Relaxed structures: AlAs0.625Sb0.375/In0.1875Al0.8125As0.625Sb0.375 on InP(001)

Each layer is strained to the substrate's lattice, and an alloy is one quasirandom cell.

A superlattice of the two layers (Al43As34In5Sb14), relaxed in r2SCAN:
96
Lattice="8.3226 0 0 0 8.3226 0 0 0 35.3024" pbc="T T T"
Al 4.167 8.32 0.695
Al 8.318 8.255 0.732
Al 4.167 4.173 0.767
Al 8.318 4.234 0.81
As 2.082 0.003 2.09
As 6.24 0.003 2.1
As 2.084 4.165 2.171
As 6.239 4.165 2.181
Al 2.073 2.052 3.531
Al 6.249 2.052 3.537
Al 2.016 6.277 3.5
Al 6.305 6.277 3.507
As 0.001 2.044 4.928
As 4.16 2.022 4.929
As 0.001 6.297 4.941
Sb 4.159 6.28 5.038
Al 0 4.164 6.241
Al 0 0.02 6.417
Al 4.16 4.009 6.377
Al 4.16 0.133 6.548
As 2.039 0.059 7.887
As 6.282 0.059 7.887
Sb 2.036 4.127 7.912
Sb 6.285 4.127 7.912
Al 2.076 6.371 9.331
Al 6.243 6.371 9.333
Al 1.958 1.973 9.46
Al 6.362 1.973 9.461
As -0.001 2.021 10.962
Sb 4.158 2.029 10.954
Sb -0.001 6.285 10.951
Sb 4.158 6.298 10.957
Al 0 4.041 12.392
Al -0.001 0.105 12.514
Al 4.156 4.156 12.511
Al 4.157 0.008 12.641
As 2.033 4.121 13.844
As 6.284 4.121 13.832
As 2.03 0.039 13.968
As 6.287 0.039 13.959
Al 1.938 6.202 15.228
Al 6.377 6.201 15.212
Al 6.25 2.125 15.341
Al 2.065 2.124 15.354
Sb 4.165 6.139 16.635
As 4.165 2.173 16.714
As 8.311 2.181 16.742
As 8.31 6.132 16.74
In 8.304 0.001 18.244
Al 8.309 4.146 18.248
In 4.173 0.043 18.263
Al 4.166 4.086 18.263
As 2.092 4.149 19.636
As 6.219 4.148 19.685
As 2.079 8.306 19.822
As 6.235 8.308 19.881
Al 2.154 2.107 21.071
Al 6.141 2.111 21.147
Al 2.098 6.187 21.108
Al 6.215 6.184 21.178
As 0.033 6.125 22.488
As 4.11 2.086 22.587
Sb 0.022 2.164 22.594
As 4.118 6.221 22.571
Al 4.063 4.164 23.985
Al 4.065 8.307 23.988
Al 0.119 4.292 24.114
In 0.087 8.182 24.128
As 2.134 4.204 25.546
Sb 6.214 4.209 25.537
As 2.228 8.282 25.655
Sb 6.11 8.276 25.67
Al 2.117 2.113 26.941
Al 6.243 2.126 27.134
Al 2.209 6.205 27.062
Al 6.101 6.188 27.266
Sb 0.068 2.171 28.636
Sb 0.043 6.168 28.632
Sb 4.122 2.185 28.662
As 4.099 6.12 28.662
In 4.134 8.218 30.235
Al 4.133 4.272 30.277
In 0.026 0.005 30.365
Al 0.03 4.178 30.357
As 2.117 4.209 31.749
As 6.208 4.209 31.694
As 2.131 8.294 31.924
As 6.194 8.294 31.869
Al 2.211 2.125 33.135
Al 6.112 2.125 33.098
Al 6.234 6.212 33.223
Al 2.091 6.212 33.258
As 4.172 2.117 34.638
Sb 8.314 2.115 34.553
As 4.171 6.215 34.642
As 8.315 6.215 34.628
